Relaxed surfaces of BiNiTe (P213)

Miller indices refer to the conventional cell with roughly a = 6.4 Å. A slab's termination, or an adsorbate's site, needn't be the most stable one. Unless it was free, the lattice is the bulk crystal's, which may come from another functional.

A (100) slab (8 Bi, 8 Ni and 8 Te atoms), relaxed in r2SCAN+rVV10:
24
Lattice="6.4332 0 0 0 6.4332 0 0 0 25.8624" pbc="T T F"
Te 2.311 1.018 7.266
Bi 1.047 4.343 7.283
Ni 3.219 3.2 8.269
Ni 0.167 0.123 8.386
Te 5.622 2.468 8.795
Bi 4.097 5.638 8.831
Bi 2.312 2.2 10.504
Te 0.866 5.467 10.542
Ni 6.367 3.162 11.265
Ni 3.173 6.255 11.366
Bi 5.56 0.769 12.171
Te 4.063 3.957 12.17
Te 2.371 0.741 13.692
Bi 0.873 3.986 13.692
Ni 3.26 3.039 14.496
Ni 0.067 6.378 14.598
Te 5.567 2.25 15.321
Bi 4.121 5.416 15.359
Bi 2.337 2.422 17.031
Te 0.811 5.685 17.068
Ni 6.266 3.34 17.476
Ni 3.215 6.416 17.593
Bi 5.386 1.126 18.58
Te 4.122 4.234 18.596

A (100) slab (8 Bi, 8 Ni and 8 Te atoms), relaxed in r2SCAN+rVV10:
24
Lattice="6.4332 0 0 0 6.4332 0 0 0 27.2212" pbc="T T F"
Te 5.326 2.921 7.923
Bi 4.259 6.289 8.117
Ni 6.415 0.997 8.988
Te 1.131 5.328 9.322
Bi 2.336 2.135 9.361
Ni 6.293 3.251 10.342
Ni 3.229 6.315 10.539
Bi 5.539 0.857 11.345
Te 4.038 4.01 11.253
Te 2.361 0.861 12.741
Bi 0.825 4.091 12.67
Ni 3.288 3.198 13.56
Ni 0.072 0.018 13.661
Te 5.577 2.356 14.48
Bi 4.042 5.559 14.552
Bi 2.323 2.36 15.876
Te 0.821 5.639 15.968
Ni 0.013 3.335 16.682
Ni 3.077 6.399 16.879
Bi 5.552 1.081 17.86
Te 4.347 4.322 17.899
Ni 3.198 2.219 18.233
Bi 1.042 3.361 19.104
Te 2.109 0.296 19.299

A (210) slab (16 Bi, 16 Ni and 16 Te atoms), relaxed in r2SCAN+rVV10:
48
Lattice="6.4332 0 0 0 14.3851 0 0 0 25.921" pbc="T T F"
Te 3.748 12.422 8.042
Bi 4.674 1.474 8.297
Te 5.354 8.91 8.317
Te 1.282 0.58 8.418
Bi 6.303 5.322 8.453
Ni 5.834 13.456 8.721
Ni 3.152 10.14 8.833
Te 2.584 4.116 8.919
Bi 2.088 7.776 8.9
Bi 0.697 11.193 9.097
Ni 0.37 2.822 9.155
Ni 3.292 14.251 9.959
Ni 6.265 7.285 10.231
Te 5.449 3.193 11.177
Te 3.908 6.865 11.177
Bi 4.088 10.341 11.221
Bi 5.593 13.893 11.234
Ni 3.184 4.384 11.403
Bi 2.241 1.813 11.545
Ni 0.05 11.419 11.66
Te 2.39 12.689 11.837
Bi 0.767 5.451 11.943
Te 0.762 8.981 11.947
Ni 6.315 1.497 12.915
Ni 3.099 8.573 13.006
Te 3.979 1.088 13.974
Bi 3.984 4.619 13.978
Te 5.606 11.766 14.084
Ni 3.266 13.036 14.261
Bi 5.457 8.257 14.376
Ni 6.4 5.685 14.518
Te 0.691 3.204 14.744
Te 2.233 6.877 14.744
Bi 2.376 10.562 14.687
Bi 0.871 14.114 14.7
Ni 3.049 2.785 15.69
Ni 0.075 10.203 15.962
Ni 3.587 7.247 16.766
Bi 3.914 13.262 16.824
Bi 5.304 2.294 17.021
Te 5.8 5.954 17.002
Ni 6.368 14.314 17.088
Ni 2.618 10.998 17.2
Bi 3.086 4.747 17.468
Te 4.498 9.49 17.503
Te 2.137 1.159 17.604
Bi 1.457 8.595 17.624
Te 0.532 12.033 17.879

A (110) slab (12 Bi, 12 Ni and 12 Te atoms), relaxed in r2SCAN+rVV10 with the first 12 atoms held:
36
Lattice="6.4332 0 0 0 9.0979 0 0 0 27.0717" pbc="T T F"
Te 2.372 1.194 11.779
Ni 6.381 4.623 11.779
Bi 4.093 7.859 11.779
Ni 0.053 0 11.853
Te 0.845 6.823 12.859
Te 4.061 4.549 12.973
Ni 3.269 2.274 13.979
Te 5.589 1.08 14.053
Bi 0.876 3.514 14.053
Ni 3.164 6.749 14.053
Bi 2.34 0 15.089
Bi 5.557 6.823 15.293
Bi 4.447 3.238 7.392
Te 2.053 5.499 7.482
Te 1.454 1.929 7.574
Te 3.868 8.842 8.137
Ni 5.803 1.148 8.541
Ni 0.293 3.918 8.464
Ni 3.291 2.016 9.433
Ni 3.162 6.803 9.452
Bi 0.753 8.157 9.514
Te 5.462 5.704 9.605
Bi 2.321 4.393 10.388
Bi 5.571 2.302 10.796
Bi 4.118 3.347 16.211
Ni 0.019 0.09 16.33
Te 2.34 5.711 16.255
Ni 0.069 4.545 16.377
Te 0.757 2.306 17.575
Te 4.148 9.077 17.593
Ni 3.493 6.658 18.226
Ni 3.147 2.204 18.326
Bi 1.183 8.086 18.47
Te 5.821 5.673 18.603
Bi 2.991 4.436 19.66
Bi 5.202 2.371 19.915

A (211) slab (16 Bi, 16 Ni and 16 Te atoms), relaxed in r2SCAN+rVV10 with the first 20 atoms held:
48
Lattice="9.0979 0 0 0 11.1426 0 0 0 24.8365" pbc="T T F"
Bi 1.239 2.363 10.486
Bi 0 9.791 10.966
Ni 2.349 11.112 11.041
Ni 6.823 0.091 11.084
Te 4.549 1.37 11.15
Bi 6.823 4.054 11.084
Te 6.823 7.034 11.084
Te 3.355 8.798 11.707
Bi 1.035 6.077 11.799
Ni 4.475 3.684 12.354
Ni 0 3.684 12.483
Te 8.018 1.37 13.02
Bi 5.788 9.791 13.112
Bi 4.549 6.077 13.592
Bi 2.274 0.339 13.71
Te 2.274 3.32 13.71
Ni 6.898 7.398 13.667
Ni 2.274 7.52 13.71
Te 0 8.798 13.776
Te 7.904 5.084 14.334
Te 7.927 8.083 7.524
Bi 5.557 6.127 7.815
Bi 4.448 2.695 8.344
Te 0.01 4.98 8.36
Ni 6.81 3.879 8.547
Bi 2.277 7.72 8.453
Te 1.781 10.658 8.463
Ni 8.135 10.262 8.627
Ni 2.248 3.99 8.805
Te 7.822 1.543 9.035
Bi 5.565 9.852 9.071
Ni 9.033 7.276 9.722
Ni 4.575 7.441 9.905
Te 3.528 5.17 10.483
Bi 5.545 2.325 14.394
Ni 8.981 0.025 14.921
Ni 4.527 11.133 15.119
Te 3.257 8.979 15.73
Bi 1.508 5.914 15.803
Ni 4.188 6.769 15.975
Ni 6.833 3.725 16.058
Ni 2.431 3.418 16.161
Bi 6.632 7.632 16.241
Te 6.752 10.637 16.324
Bi 9.072 2.365 16.457
Te 4.627 4.566 16.92
Te 3.365 1.238 17.094
Bi 0.959 10.612 17.187
